Relaxed point defects in ZrTeSe (P21/m)

Each is one defect in a periodic cell, named by the atoms that it adds and removes. Nearby atoms may have rearranged, and its site needn't be the most stable one. Unless it was free, the lattice is the bulk crystal's, which may come from another functional.

One Zr vacancy (Se16Te16Zr15), relaxed in r2SCAN+rVV10:
47
Lattice="6.6109 -7.7873 6.5257 6.6109 7.7873 6.5257 -26.7071 0 -12.9029" pbc="T T T"
Se -20.727 -2.897 -7.885
Se -20.779 0.975 -7.928
Se -20.727 4.846 -7.885
Zr -15.059 -0.958 -6.444
Zr -18.531 0.975 -6.397
Zr -18.62 -2.902 -6.229
Zr -18.62 4.852 -6.229
Se -12.848 -0.975 -4.915
Se -12.848 2.924 -4.915
Te -16.14 -3.051 -4.668
Te -16.14 5 -4.668
Te -16.234 0.975 -4.617
Te -10.722 -1.093 -1.704
Te -10.722 3.043 -1.704
Te -10.771 -4.85 -1.646
Te -10.771 6.8 -1.646
Se -7.359 -2.989 -1.536
Se -7.339 0.975 -1.529
Se -14.155 0.975 -1.335
Zr -8.292 -1.085 -0.117
Zr -8.292 3.035 -0.117
Zr -1.584 -0.909 0.002
Zr -5.134 0.975 0.044
Zr -8.448 -4.88 0.082
Zr -5.088 -2.923 0.088
Zr -5.088 4.873 0.088
Te -10.852 0.975 0.199
Se 0.482 -1.104 1.614
Se -6.252 -0.959 1.566
Se -6.252 2.908 1.566
Se 0.482 3.054 1.614
Te -2.865 -6.813 1.827
Te -2.88 -2.938 1.848
Te -2.865 0.975 1.828
Te -2.88 4.888 1.848
Te 2.625 -4.833 4.783
Te 2.587 -0.954 4.777
Te 2.587 2.903 4.777
Te 2.625 6.783 4.783
Se -0.748 -2.849 4.989
Se -0.791 0.975 5.069
Zr 5.027 -4.929 6.528
Zr 4.91 -0.953 6.527
Zr 4.91 2.903 6.527
Zr 1.388 0.975 6.65
Se 7.095 -0.908 8.104
Se 7.095 2.858 8.104
